Relaxed crystal structures

Mg3Rh2Sb4 (R-3m), relaxed in r2SCAN+rVV10:
{"group": "R-3m", "cell": {"a": 4.429, "c": 36.119}, "sites": [["Mg", "3a", 0, 0, 0], ["Mg", "6c", 0, 0, 0.4257], ["Rh", "6c", 0, 0, 0.074], ["Sb", "6c", 0, 0, 0.1447], ["Sb", "6c", 0, 0, 0.2849]]}

Mg3Rh2Sb4 (P-3m1), relaxed in r2SCAN+rVV10:
{"group": "P-3m1", "cell": {"a": 4.404, "c": 11.587}, "sites": [["Mg", "1a", 0, 0, 0], ["Sb", "2d", "1/3", "2/3", 0.1304], ["Rh", "2c", 0, 0, 0.2344], ["Sb", "2d", "2/3", "1/3", 0.3237], ["Mg", "2d", "1/3", "2/3", 0.419]]}

Mg3Rh2Sb4 (Cc), relaxed in r2SCAN+rVV10:
{"group": "Cc", "cell": {"a": 7.817, "b": 13.745, "c": 7.841, "beta": 106.65}, "sites": [["Sb", "4a", 0.01, 0.07, 0], ["Rh", "4a", 0.0016, 0.4126, -0.0058], ["Rh", "4a", -0.0033, 0.7446, -0.0085], ["Sb", "4a", 0.4168, 0.0802, 0.1363], ["Sb", "4a", 0.3409, 0.3917, 0.0877], ["Sb", "4a", 0.3634, 0.7621, 0.1333], ["Mg", "4a", 0.6061, 0.0829, 0.8593], ["Mg", "4a", 0.6476, 0.3956, 0.8754], ["Mg", "4a", 0.616, 0.7491, 0.8542]]}

Mg3Rh2Sb4 (P-3m1), relaxed in r2SCAN+rVV10:
{"group": "P-3m1", "cell": {"a": 4.404, "c": 83.778}, "sites": [["Mg", "1a", 0, 0, 0], ["Sb", "2d", "2/3", "1/3", 0.0198], ["Mg", "2d", "1/3", "2/3", 0.0326], ["Mg", "2d", "2/3", "1/3", 0.055], ["Sb", "2d", "1/3", "2/3", 0.0678], ["Mg", "2c", 0, 0, 0.0864], ["Sb", "2d", "2/3", "1/3", 0.1095], ["Rh", "2c", 0, 0, 0.118], ["Mg", "2d", "1/3", "2/3", 0.1295], ["Sb", "2c", 0, 0, 0.1503], ["Rh", "2d", "1/3", "2/3", 0.1614], ["Mg", "2d", "2/3", "1/3", 0.1714], ["Sb", "2d", "1/3", "2/3", 0.1931], ["Rh", "2d", "2/3", "1/3", 0.2033], ["Mg", "2c", 0, 0, 0.2138], ["Sb", "2d", "2/3", "1/3", 0.2353], ["Rh", "2c", 0, 0, 0.2457], ["Mg", "2d", "1/3", "2/3", 0.2562], ["Sb", "2c", 0, 0, 0.2775], ["Rh", "2d", "1/3", "2/3", 0.2881], ["Mg", "2d", "2/3", "1/3", 0.2982], ["Sb", "2d", "1/3", "2/3", 0.32], ["Rh", "2d", "2/3", "1/3", 0.3299], ["Mg", "2c", 0, 0, 0.3414], ["Sb", "2d", "2/3", "1/3", 0.3619], ["Rh", "2c", 0, 0, 0.3739], ["Mg", "2d", "1/3", "2/3", 0.3814], ["Sb", "2c", 0, 0, 0.4045], ["Sb", "2d", "2/3", "1/3", 0.423], ["Sb", "2d", "1/3", "2/3", 0.4476], ["Sb", "2c", 0, 0, 0.4656], ["Sb", "2d", "2/3", "1/3", 0.4911]]}

Mg3Rh2Sb4 (P1), relaxed in r2SCAN+rVV10:
{"group": "P1", "cell": {"a": 6.604, "b": 6.496, "c": 38.581, "alpha": 90.25, "beta": 90.57, "gamma": 90.26}, "sites": [["Rh", "1a", 0, 0, 0], ["Rh", "1a", 0.5011, 0.5059, -0.0005], ["Sb", "1a", 0.1495, 0.3594, 0.012], ["Sb", "1a", 0.6457, 0.1439, 0.011], ["Sb", "1a", 0.8668, 0.6357, 0.9863], ["Sb", "1a", 0.3588, 0.8644, 0.9831], ["Rh", "1a", 0.7848, 0.0076, 0.0709], ["Rh", "1a", 0.2857, 0.5041, 0.0714], ["Sb", "1a", 0.9231, 0.3674, 0.0906], ["Sb", "1a", 0.424, 0.1458, 0.0904], ["Sb", "1a", 0.6426, 0.6421, 0.0592], ["Sb", "1a", 0.1423, 0.8678, 0.0592], ["Rh", "1a", 0.446, 0.0082, 0.1538], ["Rh", "1a", 0.9463, 0.5088, 0.1541], ["Sb", "1a", 0.5852, 0.3719, 0.1709], ["Sb", "1a", 0.0861, 0.1459, 0.1712], ["Sb", "1a", 0.3094, 0.6424, 0.1364], ["Sb", "1a", 0.8088, 0.873, 0.1362], ["Rh", "1a", 0.1149, 0.0012, 0.2385], ["Rh", "1a", 0.6153, 0.5213, 0.2379], ["Sb", "1a", 0.2575, 0.3685, 0.2484], ["Sb", "1a", 0.7578, 0.1542, 0.2483], ["Sb", "1a", -0.0237, 0.6451, 0.2175], ["Sb", "1a", 0.4766, 0.8767, 0.2171], ["Mg", "1a", 0.8149, 0.7661, 0.2841], ["Mg", "1a", 0.3199, 0.7582, 0.2827], ["Mg", "1a", 0.5831, 0.3642, 0.3041], ["Mg", "1a", 0.0877, 0.1615, 0.3056], ["Sb", "1a", 0.4312, 1.0009, 0.3436], ["Sb", "1a", 0.9396, 0.5121, 0.3439], ["Mg", "1a", 0.1808, 0.7672, 0.3879], ["Mg", "1a", 0.6788, 0.7504, 0.3839], ["Mg", "1a", 0.6871, 0.2557, 0.3863], ["Sb", "1a", 0.9225, 0.0005, 0.4317], ["Sb", "1a", 0.4317, 0.5059, 0.4302], ["Mg", "1a", 0.1788, 0.2596, 0.4701], ["Mg", "1a", 0.6782, 0.2572, 0.4721], ["Mg", "1a", 0.6738, 0.7553, 0.4735], ["Sb", "1a", 0.4292, 0.0143, 0.5174], ["Sb", "1a", 0.9315, 0.5038, 0.5173], ["Mg", "1a", 0.1833, 0.2603, 0.5645], ["Mg", "1a", 0.1833, 0.7593, 0.5592], ["Mg", "1a", 0.6832, 0.2599, 0.5614], ["Mg", "1a", 0.683, 0.7599, 0.5637], ["Sb", "1a", 0.9419, 0.0024, 0.6046], ["Sb", "1a", 0.4299, 0.5191, 0.6048], ["Mg", "1a", 0.1871, 0.7625, 0.6524], ["Mg", "1a", 0.6868, 0.2597, 0.6438], ["Sb", "1a", 0.4605, 0.0203, 0.6924], ["Sb", "1a", 0.925, 0.499, 0.6923], ["Mg", "1a", 0.9143, 0.0302, 0.6987], ["Mg", "1a", 0.4668, 0.4979, 0.6983], ["Rh", "1a", 0.1969, 0.2609, 0.7294], ["Rh", "1a", 0.6988, 0.7583, 0.7346], ["Rh", "1a", 0.1898, 0.7651, 0.7234], ["Sb", "1a", 0.9534, 0.0136, 0.7728], ["Sb", "1a", 0.4481, 0.5061, 0.7725], ["Mg", "1a", 0.4497, 0.0223, 0.769], ["Mg", "1a", 0.9502, 0.4994, 0.769], ["Rh", "1a", 0.2035, 0.762, 0.8067], ["Rh", "1a", 0.7034, 0.2602, 0.8107], ["Rh", "1a", 0.7007, 0.7615, 0.8101], ["Sb", "1a", 0.4456, 0.0136, 0.8474], ["Sb", "1a", 0.9639, 0.5099, 0.8468], ["Mg", "1a", 0.9683, 0.0109, 0.8507], ["Mg", "1a", 0.4424, 0.5122, 0.8502], ["Rh", "1a", 0.2094, 0.264, 0.8887], ["Rh", "1a", 0.7071, 0.762, 0.8843], ["Sb", "1a", 0.9416, 0.0422, 0.9273], ["Sb", "1a", 0.4773, 0.4925, 0.9265], ["Mg", "1a", 0.9546, 0.5097, 0.9205], ["Mg", "1a", 0.4888, 0.0328, 0.9215]]}

Mg3Rh2Sb4 (P-3m1), relaxed in r2SCAN+rVV10:
{"group": "P-3m1", "cell": {"a": 4.454, "c": 68.691}, "sites": [["Mg", "2d", "2/3", "1/3", 0.0138], ["Sb", "2d", "1/3", "2/3", 0.029], ["Mg", "2c", 0, 0, 0.0531], ["Sb", "2d", "2/3", "1/3", 0.0772], ["Mg", "2d", "1/3", "2/3", 0.0924], ["Mg", "2d", "2/3", "1/3", 0.1201], ["Sb", "2d", "1/3", "2/3", 0.1352], ["Mg", "2c", 0, 0, 0.1578], ["Sb", "2d", "2/3", "1/3", 0.1829], ["Rh", "2c", 0, 0, 0.1972], ["Mg", "2d", "1/3", "2/3", 0.2067], ["Rh", "2d", "2/3", "1/3", 0.2222], ["Sb", "2c", 0, 0, 0.2355], ["Rh", "2d", "1/3", "2/3", 0.2462], ["Mg", "2d", "2/3", "1/3", 0.2622], ["Sb", "2d", "1/3", "2/3", 0.2856], ["Rh", "2d", "2/3", "1/3", 0.3008], ["Mg", "2c", 0, 0, 0.3099], ["Rh", "2d", "1/3", "2/3", 0.3257], ["Sb", "2d", "2/3", "1/3", 0.3389], ["Rh", "2c", 0, 0, 0.3501], ["Mg", "2d", "1/3", "2/3", 0.3654], ["Sb", "2c", 0, 0, 0.3887], ["Sb", "2d", "2/3", "1/3", 0.4113], ["Sb", "2d", "1/3", "2/3", 0.4387], ["Sb", "2c", 0, 0, 0.461], ["Sb", "2d", "2/3", "1/3", 0.4888]]}

Mg3Rh2Sb4 (P3m1), relaxed in r2SCAN+rVV10:
{"group": "P3m1", "cell": {"a": 4.43, "c": 92.778}, "sites": [["Sb", "1b", "1/3", "2/3", 0], ["Mg", "1a", 0, 0, 0.0186], ["Sb", "1c", "2/3", "1/3", 0.0361], ["Mg", "1b", "1/3", "2/3", 0.0474], ["Mg", "1c", "2/3", "1/3", 0.0678], ["Sb", "1b", "1/3", "2/3", 0.0793], ["Mg", "1a", 0, 0, 0.097], ["Sb", "1c", "2/3", "1/3", 0.1151], ["Mg", "1b", "1/3", "2/3", 0.1263], ["Mg", "1c", "2/3", "1/3", 0.1467], ["Sb", "1b", "1/3", "2/3", 0.1582], ["Mg", "1a", 0, 0, 0.1758], ["Sb", "1c", "2/3", "1/3", 0.1939], ["Mg", "1b", "1/3", "2/3", 0.2052], ["Mg", "1c", "2/3", "1/3", 0.2256], ["Sb", "1b", "1/3", "2/3", 0.2371], ["Mg", "1a", 0, 0, 0.2547], ["Sb", "1c", "2/3", "1/3", 0.2728], ["Mg", "1b", "1/3", "2/3", 0.284], ["Mg", "1c", "2/3", "1/3", 0.3045], ["Sb", "1b", "1/3", "2/3", 0.3159], ["Mg", "1a", 0, 0, 0.3325], ["Sb", "1c", "2/3", "1/3", 0.3512], ["Rh", "1a", 0, 0, 0.3619], ["Mg", "1b", "1/3", "2/3", 0.3689], ["Rh", "1c", "2/3", "1/3", 0.3804], ["Sb", "1a", 0, 0, 0.3904], ["Rh", "1b", "1/3", "2/3", 0.3983], ["Mg", "1c", "2/3", "1/3", 0.4102], ["Sb", "1b", "1/3", "2/3", 0.4275], ["Rh", "1c", "2/3", "1/3", 0.4389], ["Mg", "1a", 0, 0, 0.4455], ["Rh", "1b", "1/3", "2/3", 0.4572], ["Sb", "1c", "2/3", "1/3", 0.4674], ["Rh", "1a", 0, 0, 0.4749], ["Mg", "1b", "1/3", "2/3", 0.4869], ["Sb", "1a", 0, 0, 0.5042], ["Rh", "1b", "1/3", "2/3", 0.5156], ["Mg", "1c", "2/3", "1/3", 0.5221], ["Rh", "1a", 0, 0, 0.5339], ["Sb", "1b", "1/3", "2/3", 0.5441], ["Rh", "1c", "2/3", "1/3", 0.5515], ["Mg", "1a", 0, 0, 0.5635], ["Sb", "1c", "2/3", "1/3", 0.5809], ["Rh", "1a", 0, 0, 0.5922], ["Mg", "1b", "1/3", "2/3", 0.5988], ["Rh", "1c", "2/3", "1/3", 0.6106], ["Sb", "1a", 0, 0, 0.6207], ["Rh", "1b", "1/3", "2/3", 0.6281], ["Mg", "1c", "2/3", "1/3", 0.6402], ["Sb", "1b", "1/3", "2/3", 0.6575], ["Rh", "1c", "2/3", "1/3", 0.6688], ["Mg", "1a", 0, 0, 0.6754], ["Rh", "1b", "1/3", "2/3", 0.6871], ["Sb", "1c", "2/3", "1/3", 0.6975], ["Rh", "1a", 0, 0, 0.7046], ["Mg", "1b", "1/3", "2/3", 0.7168], ["Sb", "1a", 0, 0, 0.7345], ["Rh", "1b", "1/3", "2/3", 0.7452], ["Mg", "1c", "2/3", "1/3", 0.7519], ["Sb", "1b", "1/3", "2/3", 0.7729], ["Sb", "1a", 0, 0, 0.7895], ["Sb", "1c", "2/3", "1/3", 0.8112], ["Sb", "1b", "1/3", "2/3", 0.8277], ["Sb", "1a", 0, 0, 0.8498], ["Sb", "1c", "2/3", "1/3", 0.8663], ["Sb", "1b", "1/3", "2/3", 0.8881], ["Sb", "1a", 0, 0, 0.9049], ["Sb", "1c", "2/3", "1/3", 0.9261], ["Sb", "1b", "1/3", "2/3", 0.9433], ["Sb", "1a", 0, 0, 0.9633], ["Sb", "1c", "2/3", "1/3", 0.9814]]}

Mg3Rh2Sb4 (R3), relaxed in r2SCAN+rVV10:
{"group": "R3", "cell": {"a": 11.448, "c": 10.658}, "sites": [["Sb", "3a", 0, 0, 0.005], ["Mg", "9b", 0.1383, 0.4281, 0.0094], ["Mg", "9b", 0.8399, 0.5568, 0.9965], ["Sb", "3a", 0, 0, 0.4994], ["Sb", "9b", 0.133, 0.4178, 0.5021], ["Sb", "9b", 0.8664, 0.5788, 0.5062], ["Rh", "3a", 0, 0, 0.2456], ["Rh", "9b", 0.8533, 0.5633, 0.2544]]}

MgRh2Sb2 (P3m1), no spin, relaxed in r2SCAN+rVV10:
{"group": "P3m1", "cell": {"a": 4.418, "c": 11.072}, "sites": [["Sb", "1a", 0, 0, 0], ["Rh", "1b", "1/3", "2/3", 0.087], ["Mg", "1c", "2/3", "1/3", 0.1502], ["Rh", "1a", 0, 0, 0.245], ["Sb", "1b", "1/3", "2/3", 0.3302], ["Rh", "1c", "2/3", "1/3", 0.3944], ["Mg", "1a", 0, 0, 0.4975], ["Sb", "1c", "2/3", "1/3", 0.6393], ["Rh", "1a", 0, 0, 0.74], ["Sb", "1b", "1/3", "2/3", 0.8242]]}

Mg3Rh2Sb4 (Cc), relaxed in r2SCAN+rVV10:
{"group": "Cc", "cell": {"a": 7.961, "b": 13.598, "c": 7.811, "beta": 108.27}, "sites": [["Mg", "4a", 0, 0.0683, 0], ["Rh", "4a", -0.0115, 0.4076, -0.0157], ["Rh", "4a", 0.0065, 0.7485, -0.0099], ["Sb", "4a", 0.3982, 0.087, 0.1183], ["Sb", "4a", 0.3424, 0.3995, 0.1149], ["Sb", "4a", 0.3726, 0.7482, 0.1233], ["Mg", "4a", 0.5951, 0.0799, 0.8512], ["Sb", "4a", 0.6462, 0.4028, 0.8827], ["Mg", "4a", 0.6344, 0.7533, 0.857]]}

Mg7Rh4Sb7 (R3), no spin, relaxed in r2SCAN+rVV10:
{"group": "R3", "cell": {"a": 11.431, "c": 10.621}, "sites": [["Mg", "3a", 0, 0, 0.005], ["Mg", "9b", 0.1316, 0.427, 0.0231], ["Mg", "9b", 0.8475, 0.5544, 0.9987], ["Sb", "3a", 0, 0, 0.5104], ["Sb", "9b", 0.1416, 0.4292, 0.5153], ["Sb", "9b", 0.8567, 0.5625, 0.5037], ["Rh", "3a", 0, 0, 0.2624], ["Rh", "9b", 0.8621, 0.5753, 0.2554]]}

Mg3Rh2Sb4 (P-3m1), relaxed in r2SCAN+rVV10:
{"group": "P-3m1", "cell": {"a": 4.432, "c": 23.272}, "sites": [["Mg", "2c", 0, 0, 0.115], ["Mg", "2c", 0, 0, 0.3474], ["Mg", "2d", "1/3", "2/3", 0.459], ["Rh", "2c", 0, 0, 0.2322], ["Rh", "2d", "1/3", "2/3", 0.9298], ["Sb", "2d", "1/3", "2/3", 0.0444], ["Sb", "2d", "1/3", "2/3", 0.2744], ["Sb", "2d", "1/3", "2/3", 0.586], ["Sb", "2d", "1/3", "2/3", 0.8137]]}
